Relaxed structures: Fm-3m NaCl(110) on P-43m Cu3NbSe4(110)

2 cells of NaCl(110) on 1 of Cu3NbSe4(110), with [001] along [001]; the film is strained by +1.3% and +1.3% in the plane and −0.8% along its normal. The learned potential PET-MAD placed the film on the substrate, for up to three pairs of terminations. DFT then relaxed up to 6 Å on each side of the interface, with the rest of the substrate held and the rest of the film rigid, and the same atoms of each slab alone.

The interface (20 Cl, 18 Cu, 20 Na, 6 Nb and 24 Se atoms), relaxed in r2SCAN+rVV10:
88
Lattice="5.6223 0 0 0 7.9511 0 0 0 57.6" pbc="T T F"
Se 4.296 0.237 7.056
Cu 3.053 2.118 7.55
Se 1.396 5.998 9.027
Nb 2.812 7.944 9.025
Cu 0.006 0.035 9.073
Se 1.383 2.058 9.165
Se 4.225 3.978 11.041
Cu 2.759 5.951 11.022
Se 4.208 7.911 11.04
Cu 2.852 1.959 11.085
Se 1.397 1.975 13.037
Cu 0 3.976 13.037
Nb 2.811 3.976 13.037
Se 1.397 5.976 13.037
Se 4.226 0 15.012
Cu 2.811 1.988 15.025
Se 4.226 3.976 15.037
Cu 2.811 5.963 15.025
Cu 0 0 17.013
Nb 2.811 0 17.013
Se 1.397 2 17.013
Se 1.397 5.951 17.013
Se 4.226 0 19.013
Cu 2.811 1.988 19
Se 4.226 3.976 18.988
Cu 2.811 5.963 19
Se 1.397 1.975 20.988
Cu 0 3.976 20.988
Nb 2.811 3.976 20.988
Se 1.397 5.976 20.988
Se 4.226 0 22.963
Cu 2.811 1.988 22.976
Se 4.226 3.976 22.988
Cu 2.811 5.963 22.976
Cu 0 0 24.964
Nb 2.811 0 24.964
Se 1.397 2 24.964
Se 1.397 5.951 24.964
Cu 2.797 1.992 26.945
Se 4.233 3.964 26.906
Cu 2.846 5.947 26.936
Se 4.229 0.004 26.96
Se 1.44 2.008 28.938
Cu 0.044 3.982 28.857
Nb 2.851 3.959 28.935
Se 1.409 5.976 28.912
Se 4.319 4.119 30.905
Cu 2.474 5.623 30.984
Cl 1.918 6.36 32.995
Cl 1.79 2.271 33.108
Na 4.623 2.254 33.078
Na 4.785 6.184 33.071
Cl 4.682 0.243 34.942
Na 1.877 4.227 34.91
Na 1.875 0.371 34.959
Cl 4.682 4.273 34.986
Na 4.696 2.272 36.914
Na 4.679 6.248 36.924
Cl 1.869 6.258 36.888
Cl 1.884 2.285 36.961
Na 1.879 0.29 38.871
Cl 4.69 0.29 38.871
Na 1.879 4.265 38.871
Cl 4.69 4.265 38.871
Cl 1.879 2.278 40.817
Na 4.69 2.278 40.817
Cl 1.879 6.253 40.817
Na 4.69 6.253 40.817
Na 1.879 0.29 42.763
Cl 4.69 0.29 42.763
Na 1.879 4.265 42.763
Cl 4.69 4.265 42.763
Cl 1.879 2.278 44.709
Na 4.69 2.278 44.709
Cl 1.879 6.253 44.709
Na 4.69 6.253 44.709
Na 1.876 0.29 46.625
Na 1.876 4.266 46.625
Cl 4.691 0.289 46.67
Cl 4.691 4.265 46.67
Cl 1.881 2.279 48.584
Cl 1.881 6.254 48.584
Na 4.696 2.28 48.676
Na 4.696 6.256 48.676
Na 1.88 0.288 50.369
Na 1.88 4.264 50.369
Cl 4.693 0.29 50.564
Cl 4.693 4.266 50.564

The strained slab of Fm-3m NaCl(110) alone (20 Cl and 20 Na atoms), relaxed in r2SCAN+rVV10:
40
Lattice="5.6223 0 0 0 7.9511 0 0 0 30.72" pbc="T T F"
Cl 1.886 2.272 6.587
Cl 1.886 6.247 6.587
Na 4.695 2.273 6.779
Na 4.695 6.248 6.779
Na 1.887 0.286 8.474
Na 1.887 4.262 8.474
Cl 4.696 0.287 8.566
Cl 4.696 4.263 8.566
Cl 1.886 2.273 10.482
Na 4.698 2.275 10.522
Cl 1.886 6.249 10.482
Na 4.698 6.25 10.522
Na 1.887 0.286 12.44
Cl 4.698 0.286 12.44
Na 1.887 4.262 12.44
Cl 4.698 4.262 12.44
Cl 1.887 2.274 14.386
Na 4.698 2.274 14.386
Cl 1.887 6.249 14.386
Na 4.698 6.249 14.386
Na 1.887 0.286 16.333
Cl 4.698 0.286 16.333
Na 1.887 4.262 16.333
Cl 4.698 4.262 16.333
Cl 1.887 2.274 18.279
Na 4.698 2.274 18.279
Cl 1.887 6.249 18.279
Na 4.698 6.249 18.279
Na 1.884 0.287 20.194
Cl 4.699 0.285 20.24
Na 1.884 4.262 20.194
Cl 4.699 4.261 20.24
Cl 1.889 2.275 22.153
Na 4.704 2.277 22.245
Cl 1.889 6.25 22.153
Na 4.704 6.252 22.245
Na 1.889 0.285 23.939
Na 1.889 4.26 23.939
Cl 4.702 0.286 24.133
Cl 4.702 4.262 24.133
